Relaxed surfaces of TmSn2Ta2Pt15 (I4/mmm)

Miller indices refer to the conventional cell with roughly a = 4.0 Å, c = 40.3 Å. A slab's termination, or an adsorbate's site, needn't be the most stable one. Unless it was free, the lattice is the bulk crystal's, which may come from another functional.

A (001) slab (15 Pt, 2 Sn, 2 Ta and 1 Tm atoms), relaxed in r2SCAN with the first 12 atoms held:
20
Lattice="3.9978 0 0 0 3.9978 0 0 0 33.4356" pbc="T T F"
Pt 1.999 0 11.53
Pt 0 1.999 11.53
Pt 0 0 13.55
Ta 1.999 1.999 13.467
Pt 1.999 0 15.411
Pt 0 1.999 15.411
Pt 0 0 17.454
Sn 1.999 1.999 17.6
Pt 1.999 0 19.548
Pt 0 1.999 19.548
Pt 0 0 21.62
Tm 1.999 1.999 21.62
Pt 1.999 0 7.712
Pt 0 1.999 7.712
Ta 0 0 9.531
Pt 1.999 1.999 9.527
Pt 1.999 0 23.68
Pt 0 1.999 23.68
Pt 0 0 25.634
Sn 1.999 1.999 25.775

A (001) slab with H added as an adsorbate (1 H, 30 Pt, 4 Sn, 4 Ta and 2 Tm atoms), relaxed in r2SCAN with the first 32 atoms held:
41
Lattice="3.9978 3.9978 0 -3.9978 3.9978 0 0 0 33.4356" pbc="T T F"
Pt 0 1.999 6.462
Pt -1.999 3.998 6.462
Pt 1.999 3.998 6.462
Pt 0 5.997 6.462
Ta 0 0 8.281
Pt -1.999 1.999 8.277
Pt 1.999 1.999 8.277
Ta 0 3.998 8.281
Pt 0 1.999 10.28
Pt -1.999 3.998 10.28
Pt 1.999 3.998 10.28
Pt 0 5.997 10.28
Ta -1.999 1.999 12.217
Ta 1.999 1.999 12.217
Pt 0 0 12.3
Pt 0 3.998 12.3
Pt 0 1.999 14.161
Pt -1.999 3.998 14.161
Pt 1.999 3.998 14.161
Pt 0 5.997 14.161
Pt 0 0 16.204
Pt 0 3.998 16.204
Sn -1.999 1.999 16.35
Sn 1.999 1.999 16.35
Pt 0 1.999 18.298
Pt -1.999 3.998 18.298
Pt 1.999 3.998 18.298
Pt 0 5.997 18.298
Pt 0 0 20.37
Tm -1.999 1.999 20.37
Tm 1.999 1.999 20.37
Pt 0 3.998 20.37
Pt 0 1.974 22.428
Pt -2.024 3.998 22.428
Pt 2.023 3.998 22.428
Pt 0 6.021 22.428
Pt -0.001 3.997 24.327
Sn 2 2 24.503
Sn 1.998 5.996 24.503
Pt 0.001 0.001 24.569
H 3.996 3.996 26.156

A (001) slab with H added as an adsorbate (1 H, 30 Pt, 4 Sn, 4 Ta and 2 Tm atoms), relaxed in r2SCAN with the first 32 atoms held:
41
Lattice="3.9978 3.9978 0 -3.9978 3.9978 0 0 0 33.4356" pbc="T T F"
Sn -1.999 1.999 6.41
Sn 1.999 1.999 6.41
Pt 0 0 6.551
Pt 0 3.998 6.551
Pt 0 1.999 8.506
Pt -1.999 3.998 8.506
Pt 1.999 3.998 8.506
Pt 0 5.997 8.506
Pt 0 0 10.566
Tm -1.999 1.999 10.566
Tm 1.999 1.999 10.566
Pt 0 3.998 10.566
Pt 0 1.999 12.637
Pt -1.999 3.998 12.637
Pt 1.999 3.998 12.637
Pt 0 5.997 12.637
Sn -1.999 1.999 14.586
Sn 1.999 1.999 14.586
Pt 0 0 14.731
Pt 0 3.998 14.731
Pt 0 1.999 16.775
Pt -1.999 3.998 16.775
Pt 1.999 3.998 16.775
Pt 0 5.997 16.775
Pt 0 0 18.636
Pt 0 3.998 18.636
Ta -1.999 1.999 18.719
Ta 1.999 1.999 18.719
Pt 0 1.999 20.655
Pt -1.999 3.998 20.655
Pt 1.999 3.998 20.655
Pt 0 5.997 20.655
Pt 1.976 1.976 22.65
Ta 0.01 4.007 22.645
Pt -1.971 2.026 22.651
Ta 3.997 3.997 22.669
Pt 0.05 2.044 24.529
Pt -1.953 4.048 24.529
Pt 2.005 4.01 24.46
Pt 0.012 6.003 24.46
H -1.16 2.838 25.527

A (001) slab with S added as an adsorbate (30 Pt, 1 S, 4 Sn, 4 Ta and 2 Tm atoms), relaxed in r2SCAN with the first 32 atoms held:
41
Lattice="3.9978 3.9978 0 -3.9978 3.9978 0 0 0 33.4356" pbc="T T F"
Sn -1.999 1.999 6.41
Sn 1.999 1.999 6.41
Pt 0 0 6.551
Pt 0 3.998 6.551
Pt 0 1.999 8.506
Pt -1.999 3.998 8.506
Pt 1.999 3.998 8.506
Pt 0 5.997 8.506
Pt 0 0 10.566
Tm -1.999 1.999 10.566
Tm 1.999 1.999 10.566
Pt 0 3.998 10.566
Pt 0 1.999 12.637
Pt -1.999 3.998 12.637
Pt 1.999 3.998 12.637
Pt 0 5.997 12.637
Sn -1.999 1.999 14.586
Sn 1.999 1.999 14.586
Pt 0 0 14.731
Pt 0 3.998 14.731
Pt 0 1.999 16.775
Pt -1.999 3.998 16.775
Pt 1.999 3.998 16.775
Pt 0 5.997 16.775
Pt 0 0 18.636
Pt 0 3.998 18.636
Ta -1.999 1.999 18.719
Ta 1.999 1.999 18.719
Pt 0 1.999 20.655
Pt -1.999 3.998 20.655
Pt 1.999 3.998 20.655
Pt 0 5.997 20.655
Pt 1.999 1.999 22.566
Ta 0 3.998 22.64
Ta 3.997 3.997 22.64
Pt -1.999 1.999 22.729
Pt 0.009 1.998 24.523
Pt -2 4.007 24.523
Pt 1.998 3.986 24.524
Pt -0.012 5.995 24.524
S 1.997 1.997 25.895

A (001) slab (30 Pt, 4 Sn, 4 Ta and 2 Tm atoms), relaxed in HSE06+D4 with the first 32 atoms held:
40
Lattice="3.9978 3.9978 0 -3.9978 3.9978 0 0 0 33.4356" pbc="T T F"
Pt 0 1.999 6.462
Pt -1.999 3.998 6.462
Pt 1.999 3.998 6.462
Pt 0 5.997 6.462
Ta 0 0 8.281
Pt -1.999 1.999 8.277
Pt 1.999 1.999 8.277
Ta 0 3.998 8.281
Pt 0 1.999 10.28
Pt -1.999 3.998 10.28
Pt 1.999 3.998 10.28
Pt 0 5.997 10.28
Ta -1.999 1.999 12.217
Ta 1.999 1.999 12.217
Pt 0 0 12.3
Pt 0 3.998 12.3
Pt 0 1.999 14.161
Pt -1.999 3.998 14.161
Pt 1.999 3.998 14.161
Pt 0 5.997 14.161
Pt 0 0 16.204
Pt 0 3.998 16.204
Sn -1.999 1.999 16.35
Sn 1.999 1.999 16.35
Pt 0 1.999 18.298
Pt -1.999 3.998 18.298
Pt 1.999 3.998 18.298
Pt 0 5.997 18.298
Pt 0 0 20.37
Tm -1.999 1.999 20.37
Tm 1.999 1.999 20.37
Pt 0 3.998 20.37
Pt 0 1.999 22.391
Pt -1.999 3.998 22.391
Pt 1.999 3.998 22.391
Pt 0 5.997 22.391
Pt 0 0 24.322
Pt 0 3.998 24.322
Sn -1.999 1.999 24.401
Sn 1.999 1.999 24.401

A (001) slab with H added as an adsorbate (1 H, 30 Pt, 4 Sn, 4 Ta and 2 Tm atoms), relaxed in HSE06+D4 with the first 32 atoms held:
41
Lattice="3.9978 3.9978 0 -3.9978 3.9978 0 0 0 33.4356" pbc="T T F"
Pt 0 1.999 6.462
Pt -1.999 3.998 6.462
Pt 1.999 3.998 6.462
Pt 0 5.997 6.462
Ta 0 0 8.281
Pt -1.999 1.999 8.277
Pt 1.999 1.999 8.277
Ta 0 3.998 8.281
Pt 0 1.999 10.28
Pt -1.999 3.998 10.28
Pt 1.999 3.998 10.28
Pt 0 5.997 10.28
Ta -1.999 1.999 12.217
Ta 1.999 1.999 12.217
Pt 0 0 12.3
Pt 0 3.998 12.3
Pt 0 1.999 14.161
Pt -1.999 3.998 14.161
Pt 1.999 3.998 14.161
Pt 0 5.997 14.161
Pt 0 0 16.204
Pt 0 3.998 16.204
Sn -1.999 1.999 16.35
Sn 1.999 1.999 16.35
Pt 0 1.999 18.298
Pt -1.999 3.998 18.298
Pt 1.999 3.998 18.298
Pt 0 5.997 18.298
Pt 0 0 20.37
Tm -1.999 1.999 20.37
Tm 1.999 1.999 20.37
Pt 0 3.998 20.37
Pt 0 1.974 22.391
Pt -2.024 3.998 22.391
Pt 2.024 3.998 22.391
Pt 0 6.021 22.391
Pt 0 3.998 24.274
Sn -1.999 1.999 24.392
Sn 1.999 1.999 24.392
Pt 0 0 24.502
H 3.996 3.996 26.089

A (001) slab (30 Pt, 4 Sn, 4 Ta and 2 Tm atoms), relaxed in HSE06+D4 with the first 32 atoms held:
40
Lattice="3.9978 3.9978 0 -3.9978 3.9978 0 0 0 33.4356" pbc="T T F"
Sn -1.999 1.999 6.41
Sn 1.999 1.999 6.41
Pt 0 0 6.551
Pt 0 3.998 6.551
Pt 0 1.999 8.506
Pt -1.999 3.998 8.506
Pt 1.999 3.998 8.506
Pt 0 5.997 8.506
Pt 0 0 10.566
Tm -1.999 1.999 10.566
Tm 1.999 1.999 10.566
Pt 0 3.998 10.566
Pt 0 1.999 12.637
Pt -1.999 3.998 12.637
Pt 1.999 3.998 12.637
Pt 0 5.997 12.637
Sn -1.999 1.999 14.586
Sn 1.999 1.999 14.586
Pt 0 0 14.731
Pt 0 3.998 14.731
Pt 0 1.999 16.775
Pt -1.999 3.998 16.775
Pt 1.999 3.998 16.775
Pt 0 5.997 16.775
Pt 0 0 18.636
Pt 0 3.998 18.636
Ta -1.999 1.999 18.719
Ta 1.999 1.999 18.719
Pt 0 1.999 20.655
Pt -1.999 3.998 20.655
Pt 1.999 3.998 20.655
Pt 0 5.997 20.655
Ta 0 0 22.609
Pt -1.999 1.999 22.623
Pt 1.999 1.999 22.623
Ta 0 3.998 22.609
Pt 0 1.999 24.414
Pt -1.999 3.998 24.414
Pt 1.999 3.998 24.414
Pt 0 5.997 24.414

A (001) slab with S added as an adsorbate (30 Pt, 1 S, 4 Sn, 4 Ta and 2 Tm atoms), relaxed in HSE06+D4 with the first 32 atoms held:
41
Lattice="3.9978 3.9978 0 -3.9978 3.9978 0 0 0 33.4356" pbc="T T F"
Sn -1.999 1.999 6.41
Sn 1.999 1.999 6.41
Pt 0 0 6.551
Pt 0 3.998 6.551
Pt 0 1.999 8.506
Pt -1.999 3.998 8.506
Pt 1.999 3.998 8.506
Pt 0 5.997 8.506
Pt 0 0 10.566
Tm -1.999 1.999 10.566
Tm 1.999 1.999 10.566
Pt 0 3.998 10.566
Pt 0 1.999 12.637
Pt -1.999 3.998 12.637
Pt 1.999 3.998 12.637
Pt 0 5.997 12.637
Sn -1.999 1.999 14.586
Sn 1.999 1.999 14.586
Pt 0 0 14.731
Pt 0 3.998 14.731
Pt 0 1.999 16.775
Pt -1.999 3.998 16.775
Pt 1.999 3.998 16.775
Pt 0 5.997 16.775
Pt 0 0 18.636
Pt 0 3.998 18.636
Ta -1.999 1.999 18.719
Ta 1.999 1.999 18.719
Pt 0 1.999 20.655
Pt -1.999 3.998 20.655
Pt 1.999 3.998 20.655
Pt 0 5.997 20.655
Pt 1.999 1.999 22.527
Ta 0 0 22.584
Ta 0 3.998 22.584
Pt -1.999 1.999 22.678
Pt 0.011 1.999 24.46
Pt -1.999 4.009 24.46
Pt 1.999 3.987 24.46
Pt -0.011 5.997 24.46
S 1.999 1.999 25.782
